Relaxed structures: P63/mmc Cr2AlC(0001) on Pmc21 AlGaN2(100) [wurtzite (11-20)]

4 cells of Cr2AlC(0001) on 1 of AlGaN2(100), with [1-100] along [001]; the film is strained by +4.0% and −3.8% in the plane and −0.1% along its normal. The learned potential PET-MAD placed the film on the substrate, for up to three pairs of terminations. DFT then relaxed up to 6 Å on each side of the interface, with the rest of the substrate held and the rest of the film rigid, and the same atoms of each slab alone.

The interface (20 Al, 8 C, 16 Cr, 12 Ga and 24 N atoms), relaxed in r2SCAN+rVV10:
80
Lattice="5.0877 0 0 0 5.4351 0 0 0 43.2" pbc="T T F"
N 3.234 1.844 6.652
N 0.689 3.591 6.652
Al 4.994 1.993 6.863
Al 2.449 3.441 6.867
N 0.597 0.937 8.22
Ga 2.554 0.9 8.168
Ga 0.01 4.534 8.169
N 3.14 4.497 8.221
Al 0.003 1.819 9.81
N 3.195 1.841 9.786
N 0.65 3.593 9.786
Al 2.546 3.615 9.811
N 0.588 0.94 11.363
Ga 2.547 0.913 11.36
Ga 0.003 4.521 11.36
N 3.132 4.494 11.364
Al 0 1.816 12.928
N 3.199 1.854 12.928
N 0.655 3.581 12.928
Al 2.544 3.619 12.928
N 0.58 0.944 14.499
Ga 2.542 0.915 14.499
N 3.124 4.491 14.499
Ga 5.086 4.52 14.499
Al 0 1.816 16.07
N 3.199 1.854 16.07
N 0.655 3.581 16.07
Al 2.544 3.619 16.07
N 0.58 0.944 17.641
Ga 2.542 0.915 17.641
N 3.124 4.491 17.641
Ga 5.086 4.52 17.641
Al 5.087 1.827 19.216
N 3.196 1.863 19.201
N 0.652 3.596 19.217
Al 2.543 3.629 19.21
Ga 2.539 0.938 20.772
N 0.582 0.97 20.804
N 3.127 4.524 20.765
Ga 5.08 4.552 20.771
N 3.209 1.914 22.302
N 0.669 3.612 22.34
Al 2.549 3.664 22.344
Al 5.085 1.852 22.387
N 3.158 4.598 23.827
Ga 2.568 1.045 23.898
Ga 5.083 4.552 23.867
N 0.596 1.01 23.959
Cr 3.242 4.454 25.787
Cr 0.737 0.482 25.903
Cr 0.75 3.021 25.887
Cr 3.243 1.762 26.096
C 4.138 0.365 26.917
C 4.155 3.148 26.917
C 1.576 4.454 26.862
C 1.605 1.738 27.071
Cr 2.449 0.329 28.036
Cr 4.991 1.756 28.03
Cr 2.444 3.157 28.046
Cr 4.992 4.473 27.977
Al 0.798 0.386 30.106
Al 3.333 1.748 30.104
Al 0.794 3.123 30.107
Al 3.367 4.468 30.119
Cr 2.455 0.394 32.185
Cr 4.999 1.752 32.185
Cr 2.455 3.111 32.185
Cr 4.999 4.47 32.185
C 4.132 0.394 33.264
C 1.588 1.752 33.264
C 4.132 3.111 33.264
C 1.588 4.47 33.264
Cr 0.724 0.393 34.323
Cr 3.268 1.752 34.323
Cr 0.724 3.111 34.323
Cr 3.268 4.469 34.323
Al 2.409 0.396 36.492
Al 4.953 1.754 36.492
Al 2.409 3.113 36.492
Al 4.953 4.472 36.492

The strained slab of P63/mmc Cr2AlC(0001) alone (8 Al, 8 C and 16 Cr atoms), relaxed in r2SCAN+rVV10:
32
Lattice="5.0877 0 0 0 5.4351 0 0 0 24" pbc="T T F"
Cr 0.745 0.566 6.753
Cr 3.288 1.925 6.754
Cr 0.745 3.284 6.753
Cr 3.288 4.643 6.753
C 4.151 0.567 7.756
C 1.607 1.925 7.756
C 4.151 3.284 7.755
C 1.607 4.643 7.756
Cr 2.451 0.567 8.846
Cr 4.995 1.925 8.846
Cr 2.451 3.284 8.846
Cr 4.995 4.643 8.846
Al 0.808 0.566 10.928
Al 3.352 1.925 10.928
Al 0.808 3.284 10.928
Al 3.352 4.643 10.928
Cr 2.464 0.566 13.003
Cr 5.008 1.925 13.003
Cr 2.464 3.284 13.003
Cr 5.008 4.642 13.003
C 4.14 0.566 14.082
C 1.596 1.925 14.082
C 4.14 3.284 14.082
C 1.596 4.642 14.082
Cr 0.733 0.566 15.141
Cr 3.276 1.924 15.141
Cr 0.733 3.283 15.141
Cr 3.276 4.642 15.141
Al 2.417 0.568 17.31
Al 4.961 1.927 17.31
Al 2.417 3.286 17.31
Al 4.961 4.644 17.31

The interface (20 Al, 8 C, 16 Cr, 12 Ga and 24 N atoms), relaxed in r2SCAN+rVV10:
80
Lattice="5.0877 0 0 0 5.4351 0 0 0 43.2" pbc="T T F"
N 0.616 0.947 6.65
N 3.158 4.485 6.65
Ga 2.424 0.736 6.83
Ga 4.968 4.695 6.83
Al 0.004 1.836 8.158
N 3.204 1.845 8.183
N 0.656 3.588 8.184
Al 2.545 3.597 8.157
Ga 2.541 0.906 9.783
N 0.579 0.953 9.76
N 3.122 4.481 9.759
Ga 5.083 4.528 9.784
N 3.194 1.85 11.333
Al 5.086 1.818 11.335
N 0.649 3.585 11.334
Al 2.541 3.617 11.334
N 0.58 0.944 12.902
Ga 2.542 0.915 12.902
N 3.124 4.491 12.902
Ga 5.086 4.52 12.902
Al 0 1.816 14.473
N 3.199 1.854 14.473
N 0.655 3.581 14.473
Al 2.544 3.619 14.473
N 0.58 0.944 16.044
Ga 2.542 0.915 16.044
N 3.124 4.491 16.044
Ga 5.086 4.52 16.044
Al 0 1.816 17.615
N 3.199 1.854 17.615
N 0.655 3.581 17.615
Al 2.544 3.619 17.615
Ga 2.545 0.926 19.188
N 0.587 0.95 19.185
Ga 0 4.529 19.188
N 3.13 4.507 19.173
Al 0.002 1.841 20.742
N 3.201 1.877 20.748
Al 2.547 3.642 20.742
N 0.655 3.608 20.773
N 0.606 0.957 22.307
Ga 2.551 0.954 22.34
N 3.144 4.556 22.28
Ga 5.083 4.556 22.355
Al 5.073 1.893 23.791
N 3.238 1.957 23.812
Al 2.551 3.683 23.823
N 0.694 3.615 23.893
Cr 3.3 1.789 25.82
Cr 0.803 0.402 25.918
Cr 0.776 3.267 25.907
Cr 3.293 4.596 26.074
C 1.625 1.827 26.878
C 4.171 3.177 26.907
C 4.215 0.518 26.966
C 1.65 4.532 27.062
Cr 5.036 1.857 27.997
Cr 2.495 3.138 28.034
Cr 5.031 4.549 28.041
Cr 2.486 0.514 28.061
Al 0.837 0.492 30.115
Al 3.409 1.841 30.127
Al 0.851 3.192 30.118
Al 3.38 4.55 30.112
Cr 2.501 0.481 32.194
Cr 5.044 1.84 32.194
Cr 2.501 3.199 32.194
Cr 5.044 4.557 32.194
C 4.177 0.481 33.273
C 1.633 1.84 33.273
C 4.177 3.199 33.273
C 1.633 4.558 33.273
Cr 0.769 0.481 34.331
Cr 3.313 1.839 34.331
Cr 0.769 3.198 34.331
Cr 3.313 4.557 34.331
Al 2.454 0.483 36.5
Al 4.998 1.842 36.5
Al 2.454 3.201 36.5
Al 4.998 4.56 36.5

The interface (20 Al, 8 C, 16 Cr, 12 Ga and 24 N atoms), relaxed in r2SCAN+rVV10:
80
Lattice="5.0877 0 0 0 5.4351 0 0 0 43.2" pbc="T T F"
N 3.234 1.844 6.7
N 0.689 3.591 6.7
Al 4.994 1.993 6.912
Al 2.449 3.441 6.915
Ga 2.554 0.9 8.216
Ga 0.01 4.534 8.217
N 0.597 0.937 8.268
N 3.14 4.497 8.27
N 3.195 1.841 9.834
N 0.65 3.593 9.834
Al 0.003 1.819 9.859
Al 2.546 3.615 9.86
N 0.588 0.94 11.412
Ga 2.547 0.913 11.408
Ga 0.003 4.521 11.408
N 3.132 4.494 11.412
Al 0 1.816 12.977
N 3.199 1.854 12.977
N 0.655 3.581 12.977
Al 2.544 3.619 12.977
N 0.58 0.944 14.547
Ga 2.542 0.915 14.547
N 3.124 4.491 14.547
Ga 5.086 4.52 14.547
Al 0 1.816 16.118
N 3.199 1.854 16.118
N 0.655 3.581 16.118
Al 2.544 3.619 16.118
N 0.58 0.944 17.689
Ga 2.542 0.915 17.689
N 3.124 4.491 17.689
Ga 5.086 4.52 17.689
Al 5.086 1.813 19.262
N 3.196 1.855 19.254
N 0.652 3.58 19.254
Al 2.542 3.622 19.262
N 0.578 0.929 20.838
Ga 2.533 0.92 20.812
N 3.121 4.505 20.838
Ga 5.076 4.514 20.812
Al 5.082 1.787 22.423
N 3.203 1.891 22.352
N 0.659 3.543 22.352
Al 2.538 3.647 22.422
Ga 2.549 1.015 23.909
Ga 0.005 4.418 23.908
N 0.572 0.874 23.976
N 3.116 4.559 23.976
Al 0.572 0.763 25.894
Al 3.115 4.668 25.894
Al 3.092 1.981 26.117
Al 0.548 3.451 26.117
Cr 4.02 0.655 28.027
Cr 1.476 4.775 28.027
Cr 1.441 2.047 28.052
Cr 3.985 3.383 28.052
C 2.325 0.68 29.102
C 4.846 2.027 29.108
C 2.302 3.403 29.108
C 4.869 4.75 29.102
Cr 0.629 0.677 30.172
Cr 3.167 2.033 30.176
Cr 0.624 3.397 30.176
Cr 3.173 4.754 30.172
Al 4.058 0.676 32.248
Al 1.514 2.035 32.248
Al 4.058 3.394 32.248
Al 1.514 4.753 32.248
Cr 0.65 0.68 34.354
Cr 3.194 2.039 34.354
Cr 0.65 3.398 34.354
Cr 3.194 4.757 34.354
C 2.328 0.68 35.448
C 4.871 2.039 35.448
C 2.328 3.397 35.448
C 4.871 4.756 35.448
Cr 4.003 0.678 36.462
Cr 1.459 2.037 36.462
Cr 4.003 3.396 36.462
Cr 1.459 4.755 36.462

The strained slab of P63/mmc Cr2AlC(0001) alone (8 Al, 8 C and 16 Cr atoms), relaxed in r2SCAN+rVV10:
32
Lattice="5.0877 0 0 0 5.4351 0 0 0 24" pbc="T T F"
Al 0.594 0.672 6.793
Al 3.138 2.03 6.793
Al 0.594 3.389 6.793
Al 3.138 4.748 6.793
Cr 3.994 0.672 8.886
Cr 1.45 2.03 8.886
Cr 3.994 3.389 8.886
Cr 1.45 4.748 8.886
C 2.31 0.671 9.952
C 4.854 2.03 9.952
C 2.31 3.389 9.952
C 4.854 4.748 9.952
Cr 0.621 0.671 11.023
Cr 3.164 2.03 11.023
Cr 0.621 3.389 11.023
Cr 3.164 4.748 11.023
Al 4.048 0.67 13.099
Al 1.505 2.029 13.099
Al 4.048 3.388 13.099
Al 1.505 4.747 13.099
Cr 0.641 0.674 15.205
Cr 3.185 2.033 15.205
Cr 0.641 3.392 15.205
Cr 3.185 4.751 15.205
C 2.318 0.674 16.299
C 4.862 2.033 16.299
C 2.318 3.391 16.299
C 4.862 4.75 16.299
Cr 3.994 0.672 17.313
Cr 1.45 2.031 17.313
Cr 3.994 3.39 17.313
Cr 1.45 4.749 17.313
